Relaxed structures from a DFT study of one Al atom on free-standing pristine monolayer h-BN, at 6% biaxial tension

They can include metastable forms and reference structures, such as a clean host or a free molecule. Learned potentials proposed many of the starting structures, and made any amorphous part.

A slab (1 Al, 36 B and 36 N atoms, net moment 1 μB), relaxed in r2SCAN+rVV10:
73
Lattice="15.8962 0 0 -7.9481 13.7665 0 0 0 14" pbc="T T F"
N 0.021 3.068 5.846
N 13.259 3.067 5.847
B -1.308 3.831 5.849
N 1.341 0.764 5.875
N 3.991 0.761 5.858
N 6.64 0.761 5.856
N 9.289 0.761 5.858
N 11.939 0.764 5.875
N 14.588 0.786 5.928
B 2.671 1.528 5.864
B 5.316 1.526 5.857
B 7.964 1.526 5.857
B 10.609 1.528 5.864
B 0.036 1.553 5.867
B 13.243 1.552 5.867
N 2.668 3.057 5.857
N 5.316 3.056 5.857
N 7.964 3.055 5.857
N 10.612 3.057 5.857
B 1.348 3.829 5.851
B 3.993 3.822 5.856
B 6.64 3.821 5.857
B 9.287 3.822 5.856
B 11.932 3.829 5.852
N 3.991 5.349 5.854
N 6.64 5.349 5.856
N 9.289 5.349 5.854
N -1.308 5.352 5.85
N 1.343 5.352 5.851
N 11.937 5.352 5.851
B -2.634 6.117 5.851
B 0.018 6.117 5.851
B 2.668 6.116 5.853
B 5.316 6.115 5.855
B 7.964 6.116 5.855
B 10.612 6.116 5.853
N -2.632 7.643 5.852
N 0.016 7.643 5.851
N 2.664 7.641 5.852
N 5.314 7.641 5.855
N 7.966 7.641 5.855
N 10.616 7.641 5.852
B -3.957 8.407 5.852
B -1.308 8.408 5.852
B 1.34 8.406 5.852
B 3.988 8.404 5.853
B 6.64 8.41 5.858
B 9.292 8.405 5.853
N -3.954 9.935 5.852
N -1.308 9.937 5.852
N 1.338 9.935 5.852
N 3.982 9.929 5.85
N 6.64 9.932 5.862
N 9.297 9.929 5.851
B -5.279 10.696 5.851
B -2.632 10.701 5.853
B 0.015 10.701 5.853
B 2.662 10.696 5.851
B 5.305 10.695 5.856
B 7.974 10.695 5.856
N -5.276 12.229 5.851
N -2.632 12.232 5.854
N 0.015 12.232 5.854
N 2.66 12.228 5.851
N 5.289 12.21 5.864
N 7.99 12.21 5.865
B -6.604 12.979 5.859
B -3.955 12.995 5.854
B -1.308 12.997 5.855
B 1.339 12.995 5.855
B 3.988 12.978 5.858
B 6.639 12.958 6.03
Al 14.616 0.362 8.154

A slab (1 Al, 36 B and 36 N atoms, net moment 1 μB), relaxed in r2SCAN+rVV10:
73
Lattice="15.8962 0 0 -7.9481 13.7665 0 0 0 14" pbc="T T F"
N -1.33 5.352 5.845
N 1.328 5.351 5.846
B -0.001 6.115 5.848
N -2.652 7.636 5.85
N -0.001 7.636 5.849
N -5.292 12.213 5.85
N 5.29 12.213 5.85
N 1.349 0.728 5.864
N 3.979 0.746 5.85
N 6.623 0.749 5.853
N 9.27 0.749 5.853
N 11.915 0.746 5.85
N 14.545 0.728 5.864
B 2.651 1.496 5.858
B 5.3 1.512 5.854
B 7.947 1.514 5.854
B 10.594 1.512 5.854
B 13.243 1.496 5.858
N 2.647 3.048 5.874
N 5.298 3.045 5.858
N 7.947 3.045 5.855
N 10.596 3.045 5.858
N 13.246 3.048 5.873
N -0.001 3.069 5.926
B -1.346 3.837 5.866
B 1.344 3.836 5.866
B 3.978 3.812 5.863
B 6.623 3.81 5.856
B 9.271 3.81 5.856
B 11.916 3.812 5.863
N 3.975 5.341 5.857
N 6.623 5.34 5.856
N 9.271 5.34 5.856
N 11.919 5.341 5.856
B -2.657 6.113 5.85
B 2.655 6.113 5.85
B 5.3 6.106 5.856
B 7.947 6.105 5.856
B 10.594 6.106 5.856
N 2.65 7.636 5.85
N 5.298 7.633 5.853
N 7.947 7.633 5.855
N 10.596 7.633 5.853
B -3.977 8.4 5.852
B -1.327 8.401 5.85
B 1.325 8.401 5.85
B 3.975 8.4 5.852
B 6.623 8.399 5.854
B 9.271 8.399 5.854
N -3.973 9.925 5.851
N -1.325 9.927 5.851
N 1.323 9.927 5.851
N 3.971 9.925 5.851
N 6.621 9.925 5.854
N 9.273 9.925 5.854
B -5.298 10.689 5.852
B -2.65 10.691 5.851
B -0.001 10.692 5.851
B 2.647 10.691 5.851
B 5.295 10.689 5.852
B 7.947 10.694 5.857
N -2.647 12.219 5.851
N -0.001 12.221 5.852
N 2.645 12.219 5.851
N 7.947 12.216 5.862
B -6.615 12.979 5.855
B -3.972 12.98 5.85
B -1.325 12.985 5.852
B 1.323 12.985 5.852
B 3.969 12.98 5.85
B 6.613 12.979 5.856
B -0.001 1.476 6.027
Al -0.011 2.646 8.155

A slab (1 Al, 36 B and 36 N atoms, net moment 1 μB), relaxed in r2SCAN+rVV10:
73
Lattice="15.8962 0 0 -7.9481 13.7665 0 0 0 14" pbc="T T F"
N 3.982 0.764 5.844
N 6.622 0.767 5.849
N 11.905 0.765 5.849
B 5.305 1.533 5.849
N -1.334 5.367 5.849
N 1.319 5.363 5.849
B -0.009 6.127 5.85
N -3.978 9.942 5.849
N -1.33 9.946 5.85
B -5.299 10.699 5.85
B -2.653 10.707 5.85
N -5.296 12.229 5.845
N -2.652 12.238 5.849
N -0.006 12.239 5.85
N 5.287 12.236 5.85
B -3.97 12.998 5.847
B -1.327 13.004 5.85
B 3.961 13.004 5.85
N 1.341 0.755 5.926
N 9.264 0.767 5.851
N 14.534 0.756 5.863
B 2.678 1.536 5.866
B 7.945 1.532 5.851
B 10.588 1.532 5.851
B 13.23 1.527 5.854
N -0.012 3.094 5.863
N 2.647 3.059 5.873
N 5.296 3.062 5.856
N 7.943 3.062 5.853
N 10.589 3.062 5.853
N 13.237 3.064 5.861
B -1.332 3.838 5.855
B 1.304 3.838 5.857
B 3.973 3.829 5.863
B 6.621 3.827 5.855
B 9.269 3.826 5.854
B 11.918 3.826 5.856
N 3.97 5.356 5.857
N 6.619 5.356 5.856
N 9.267 5.356 5.854
N 11.915 5.358 5.853
B -2.657 6.125 5.851
B 2.643 6.124 5.853
B 5.295 6.121 5.856
B 7.944 6.12 5.855
B 10.593 6.119 5.854
N 7.943 7.65 5.856
N 10.592 7.65 5.853
N -2.656 7.653 5.851
N -0.007 7.655 5.85
N 2.644 7.652 5.852
N 5.294 7.65 5.855
B -3.979 8.413 5.851
B -1.331 8.417 5.85
B 1.318 8.417 5.851
B 3.968 8.415 5.853
B 6.619 8.414 5.856
B 9.268 8.412 5.855
N 1.318 9.945 5.851
N 3.967 9.944 5.852
N 6.618 9.944 5.857
N 9.269 9.942 5.856
B -0.006 10.71 5.85
B 2.642 10.71 5.851
B 5.29 10.709 5.853
B 7.943 10.704 5.862
N 2.64 12.238 5.85
N 7.946 12.238 5.873
B -6.615 12.973 5.866
B 1.317 13.004 5.85
B 6.601 13.011 5.857
B -0.039 1.551 6.026
Al 0.984 0.977 8.156

A slab (1 Al, 36 B and 36 N atoms, net moment 1 μB), relaxed in r2SCAN+rVV10:
73
Lattice="15.8962 0 0 -7.9481 13.7665 0 0 0 14" pbc="T T F"
B 5.282 12.237 6.078
Al 6.74 13.069 7.305
N 5.098 12.122 7.629
N 14.6 1.025 7.83
B 5.246 10.589 7.841
N 8.187 12.132 7.83
B 3.844 13.016 7.84
N 1.365 0.789 7.885
N 4.009 0.778 7.912
N 6.64 0.778 7.915
N 9.27 0.78 7.909
N 11.913 0.777 7.856
B 2.675 1.545 7.902
B 5.318 1.544 7.913
B 7.954 1.547 7.911
B 0.036 1.649 7.89
B 10.595 1.552 7.891
B 13.274 1.645 7.865
N 2.677 3.084 7.912
N 5.319 3.072 7.912
N 7.961 3.072 7.91
N 10.604 3.081 7.904
N 13.243 3.143 7.909
N 0.046 3.151 7.921
B 3.995 3.835 7.913
B 6.639 3.833 7.91
B 9.283 3.838 7.908
B -1.301 3.886 7.915
B 1.363 3.873 7.919
B 11.925 3.87 7.91
N -1.305 5.395 7.918
N 1.351 5.386 7.92
N 3.993 5.362 7.915
N 6.641 5.359 7.91
N 9.289 5.364 7.911
N 11.934 5.384 7.914
B -2.632 6.144 7.916
B 0.023 6.144 7.919
B 2.668 6.125 7.918
B 5.316 6.116 7.911
B 7.965 6.121 7.908
B 10.615 6.129 7.912
N 2.655 7.641 7.922
N 5.31 7.64 7.908
N 7.97 7.644 7.904
N 10.629 7.645 7.914
N -2.625 7.663 7.917
N 0.017 7.664 7.92
B -3.944 8.416 7.916
B -1.305 8.425 7.918
B 1.334 8.413 7.919
B 3.969 8.375 7.92
B 6.641 8.401 7.891
B 9.314 8.393 7.91
N -3.928 9.94 7.918
N 1.324 9.943 7.917
N 3.945 9.887 7.916
N 6.63 9.93 7.856
N 9.343 9.898 7.909
N -1.303 9.95 7.92
B -5.234 10.697 7.916
B -2.616 10.715 7.919
B 0.004 10.716 7.919
B 2.623 10.693 7.909
B 8.061 10.674 7.865
N -5.197 12.232 7.921
N -2.609 12.244 7.92
N -0.004 12.246 7.922
N 2.586 12.24 7.916
B -6.502 12.974 7.89
B -3.913 13.011 7.919
B -1.311 13.016 7.918
B 1.288 13.017 7.92

A slab (1 Al, 36 B and 36 N atoms, net moment 1 μB), relaxed in r2SCAN+rVV10:
73
Lattice="15.8962 0 0 -7.9481 13.7665 0 0 0 14" pbc="T T F"
Al 0.969 0.945 5.844
B -0.042 1.54 7.974
N 1.337 0.742 8.074
N 14.531 0.744 8.137
N 9.261 0.755 8.15
B 2.675 1.524 8.136
B 7.942 1.52 8.149
B 10.585 1.52 8.15
B 13.227 1.515 8.146
N 2.644 3.047 8.127
N 5.293 3.05 8.144
N 7.94 3.05 8.148
N 10.586 3.05 8.147
N -0.015 3.082 8.137
N 13.233 3.052 8.14
B -1.335 3.826 8.146
B 1.302 3.826 8.143
B 3.97 3.817 8.138
B 6.619 3.815 8.145
B 9.266 3.814 8.147
B 11.915 3.814 8.144
N 3.967 5.344 8.143
N 6.616 5.344 8.145
N 9.264 5.344 8.146
N 11.912 5.346 8.147
B -2.66 6.112 8.149
B 2.64 6.112 8.147
B 5.292 6.109 8.145
B 7.941 6.108 8.145
B 10.59 6.107 8.147
N -2.659 7.641 8.15
N 2.641 7.64 8.148
N 5.291 7.638 8.146
N 7.94 7.637 8.145
N 10.589 7.638 8.148
B -3.982 8.401 8.149
B -1.334 8.405 8.15
B 1.315 8.405 8.149
B 3.965 8.403 8.147
B 6.616 8.402 8.145
B 9.265 8.399 8.146
N 1.315 9.933 8.15
N 3.965 9.932 8.148
N 6.615 9.932 8.144
N 9.266 9.93 8.145
B 2.639 10.698 8.149
B 5.287 10.697 8.148
B 7.94 10.692 8.138
N 7.943 12.226 8.128
B -6.618 12.961 8.133
B 6.597 12.999 8.144
N 3.979 0.752 8.155
N 6.618 0.755 8.151
N 11.902 0.753 8.152
B 5.302 1.521 8.15
N -1.337 5.355 8.151
N 1.316 5.351 8.151
B -0.012 6.115 8.151
N -0.009 7.643 8.15
N -3.981 9.93 8.151
N -1.333 9.934 8.15
B -5.302 10.687 8.151
B -2.656 10.695 8.151
B -0.009 10.698 8.15
N -5.298 12.217 8.156
N -2.655 12.226 8.152
N -0.01 12.227 8.15
N 2.636 12.226 8.15
N 5.284 12.224 8.151
B -3.973 12.986 8.153
B -1.33 12.992 8.151
B 1.314 12.992 8.15
B 3.958 12.992 8.151

A slab (1 Al, 36 B and 36 N atoms, net moment 1 μB), relaxed in r2SCAN+rVV10:
73
Lattice="15.8962 0 0 -7.9481 13.7665 0 0 0 14" pbc="T T F"
N 4.004 0.757 5.849
N 9.287 0.759 5.85
N 11.927 0.756 5.845
B 10.603 1.525 5.85
N -1.307 5.355 5.85
N 1.346 5.359 5.849
B 0.021 6.119 5.85
N 3.99 9.934 5.85
B 2.665 10.699 5.85
B 5.311 10.691 5.85
N -5.275 12.228 5.85
N 2.664 12.229 5.849
N 5.307 12.221 5.845
B -3.949 12.996 5.85
B 1.339 12.995 5.85
B 3.982 12.99 5.847
N 1.374 0.748 5.863
N 14.568 0.746 5.925
N 6.644 0.758 5.851
B 2.678 1.519 5.855
B 5.321 1.524 5.851
B 7.963 1.524 5.851
B 13.231 1.528 5.865
N 0.024 3.086 5.863
N 2.672 3.056 5.861
N 5.319 3.054 5.854
N 7.965 3.054 5.853
N 10.612 3.054 5.856
N 13.261 3.051 5.873
B -1.292 3.83 5.857
B 1.344 3.83 5.855
B 3.99 3.818 5.857
B 6.639 3.818 5.854
B 9.287 3.819 5.855
B 11.935 3.821 5.862
N 6.641 5.348 5.854
N 9.289 5.348 5.856
N 11.939 5.348 5.857
N 3.993 5.35 5.854
B -2.631 6.115 5.853
B 2.669 6.117 5.851
B 5.315 6.111 5.854
B 7.964 6.112 5.855
B 10.614 6.113 5.856
N -2.632 7.644 5.852
N 0.019 7.647 5.85
N 2.668 7.645 5.851
N 5.316 7.642 5.853
N 7.965 7.641 5.856
N 10.615 7.642 5.855
B -3.956 8.407 5.854
B -1.306 8.409 5.851
B 1.343 8.409 5.851
B 3.991 8.405 5.852
B 6.64 8.403 5.855
B 9.29 8.406 5.856
N -3.955 9.936 5.853
N -1.306 9.937 5.851
N 1.343 9.938 5.85
N 6.64 9.934 5.856
N 9.29 9.936 5.857
B -5.278 10.701 5.853
B -2.63 10.702 5.851
B 0.018 10.702 5.851
B 7.966 10.696 5.863
N -2.627 12.23 5.851
N 0.019 12.231 5.85
N 7.962 12.23 5.873
B -6.588 13.003 5.857
B -1.305 12.996 5.851
B 6.627 12.965 5.866
B 0.051 1.544 6.027
Al 14.935 0.949 8.155

A slab (1 Al, 36 B and 36 N atoms, net moment 1 μB), relaxed in r2SCAN+rVV10:
73
Lattice="15.8962 0 0 -7.9481 13.7665 0 0 0 14" pbc="T T F"
B 5.585 12.404 5.813
N 5.148 12.152 7.133
N 4.005 0.779 7.438
N 6.64 0.782 7.428
N 9.272 0.787 7.425
N 11.913 0.79 7.412
B 5.315 1.545 7.431
B 7.952 1.552 7.425
B 10.593 1.564 7.422
N 0.043 3.144 7.428
N 2.676 3.083 7.438
N 5.319 3.073 7.431
N 7.962 3.076 7.425
N 10.606 3.087 7.42
N 13.248 3.146 7.412
B 3.994 3.833 7.432
B 6.638 3.835 7.426
B 9.285 3.844 7.421
B -1.297 3.886 7.42
B 1.36 3.868 7.427
B 11.932 3.875 7.411
N -1.299 5.399 7.418
N 1.354 5.387 7.424
N 3.995 5.363 7.428
N 6.643 5.36 7.425
N 9.293 5.367 7.419
N 11.94 5.388 7.413
B -2.625 6.149 7.415
B 0.029 6.147 7.42
B 2.671 6.125 7.426
B 5.319 6.114 7.425
B 7.969 6.123 7.421
B 10.621 6.134 7.415
N 2.663 7.646 7.427
N 5.316 7.64 7.425
N 7.975 7.645 7.42
N 10.634 7.65 7.413
N -2.617 7.669 7.416
N 0.027 7.671 7.42
B -3.937 8.422 7.415
B -1.297 8.431 7.418
B 1.343 8.419 7.421
B 3.979 8.376 7.427
B 6.649 8.394 7.422
B 9.32 8.399 7.411
N -3.923 9.945 7.418
N 3.964 9.899 7.41
N 6.639 9.925 7.412
N 9.347 9.903 7.412
N -1.294 9.957 7.42
N 1.34 9.953 7.417
B 5.279 10.568 7.354
B -5.233 10.704 7.42
B -2.612 10.721 7.42
B 0.012 10.724 7.421
B 2.638 10.703 7.405
N -5.206 12.235 7.428
N -2.608 12.249 7.424
N 0.004 12.253 7.427
N 2.605 12.254 7.41
B -3.92 13.014 7.427
B -1.31 13.021 7.426
B 1.293 13.028 7.427
B 3.841 13.057 7.354
N 1.359 0.787 7.486
B 2.669 1.543 7.454
B 0.027 1.633 7.48
B 13.286 1.647 7.451
B 8.068 10.686 7.451
B -6.522 12.977 7.48
N 14.59 1.003 7.557
N 8.162 12.137 7.557
Al 6.674 13.033 8.187

A slab (1 Al, 36 B and 36 N atoms, net moment 1 μB), relaxed in r2SCAN+rVV10:
73
Lattice="15.8962 0 0 -7.9481 13.7665 0 0 0 14" pbc="T T F"
Al 14.946 0.927 5.845
B 0.05 1.543 7.973
N 1.373 0.748 8.136
N 14.567 0.746 8.075
N 6.643 0.758 8.149
B 2.677 1.519 8.145
B 5.32 1.523 8.149
B 7.962 1.524 8.148
B 10.602 1.524 8.15
B 13.23 1.527 8.134
N 0.023 3.086 8.136
N 2.671 3.056 8.139
N 5.318 3.053 8.146
N 7.964 3.053 8.147
N 10.611 3.053 8.144
N 13.26 3.05 8.127
B -1.293 3.829 8.142
B 1.343 3.83 8.145
B 3.989 3.817 8.143
B 6.638 3.818 8.146
B 9.286 3.819 8.145
B 11.934 3.82 8.137
N 3.992 5.349 8.146
N 6.64 5.347 8.145
N 9.288 5.347 8.144
N 11.937 5.347 8.142
N -1.308 5.354 8.15
B -2.632 6.115 8.146
B 0.02 6.119 8.15
B 2.668 6.116 8.148
B 5.314 6.111 8.146
B 7.963 6.111 8.144
B 10.613 6.112 8.144
N -2.633 7.643 8.147
N 0.017 7.646 8.149
N 2.667 7.645 8.149
N 5.315 7.641 8.147
N 7.964 7.641 8.144
N 10.614 7.641 8.145
B -3.957 8.407 8.146
B -1.307 8.408 8.148
B 1.342 8.408 8.149
B 3.99 8.404 8.148
B 6.639 8.403 8.144
B 9.289 8.405 8.144
N -3.957 9.935 8.147
N -1.307 9.937 8.149
N 1.341 9.937 8.15
N 6.638 9.933 8.144
N 9.289 9.935 8.142
B -5.279 10.7 8.147
B -2.631 10.701 8.148
B 0.017 10.701 8.149
B 2.664 10.698 8.15
B 7.964 10.695 8.137
N -2.629 12.229 8.149
N 0.017 12.23 8.15
N 7.961 12.229 8.127
B -6.59 13.002 8.143
B -1.306 12.996 8.149
B 1.338 12.995 8.15
B 6.626 12.964 8.134
N 4.002 0.756 8.151
N 9.286 0.758 8.15
N 11.926 0.756 8.154
N 1.345 5.359 8.15
N 3.988 9.933 8.15
B 5.31 10.69 8.15
N -5.276 12.227 8.15
N 2.663 12.229 8.151
N 5.306 12.22 8.156
B -3.95 12.996 8.15
B 3.981 12.989 8.153

A slab (36 B and 36 N atoms), relaxed in r2SCAN+rVV10:
72
Lattice="15.8962 0 0 -7.9481 13.7665 0 0 0 14" pbc="T T F"
N 1.319 0.762 7.001
N 3.968 0.762 6.998
N 6.618 0.762 6.997
N 9.267 0.762 6.998
N 11.916 0.762 7.002
N 14.566 0.762 7.004
B -0.006 1.527 7.002
B 2.644 1.527 6.999
B 5.293 1.527 6.997
B 7.942 1.527 6.998
B 10.592 1.527 7
B 13.241 1.527 7.003
N -0.006 3.056 7.001
N 2.644 3.057 6.999
N 5.293 3.057 6.997
N 7.942 3.057 6.998
N 10.592 3.056 7.001
N 13.241 3.056 7.003
B -1.33 3.821 7.002
B 1.319 3.821 6.999
B 3.968 3.821 6.998
B 6.618 3.821 6.998
B 9.267 3.821 7
B 11.916 3.821 7.002
N -1.33 5.351 7
N 1.319 5.351 6.998
N 3.968 5.351 6.997
N 6.618 5.351 6.998
N 9.267 5.351 7
N 11.916 5.351 7.001
B -2.655 6.116 7
B -0.006 6.116 6.998
B 2.644 6.116 6.997
B 5.293 6.116 6.998
B 7.942 6.116 6.999
B 10.592 6.116 7
N -2.655 7.645 6.999
N -0.006 7.645 6.997
N 2.644 7.645 6.997
N 5.293 7.645 6.998
N 7.942 7.645 7
N 10.592 7.645 7
B -3.98 8.41 6.999
B -1.33 8.41 6.997
B 1.319 8.41 6.997
B 3.968 8.41 6.998
B 6.618 8.41 7
B 9.267 8.41 7
N -3.98 9.94 6.999
N -1.33 9.94 6.996
N 1.319 9.94 6.996
N 3.968 9.94 6.998
N 6.618 9.94 7.001
N 9.267 9.94 7.001
B -5.304 10.705 7
B -2.655 10.705 6.997
B -0.006 10.705 6.996
B 2.644 10.705 6.998
B 5.293 10.705 7
B 7.942 10.704 7.002
N -5.304 12.234 7
N -2.655 12.234 6.997
N -0.006 12.234 6.996
N 2.644 12.234 6.999
N 5.293 12.234 7.002
N 7.942 12.234 7.003
B -6.629 12.999 7.001
B -3.98 12.999 6.998
B -1.33 12.999 6.997
B 1.319 12.999 6.998
B 3.968 12.999 7.001
B 6.618 12.999 7.003
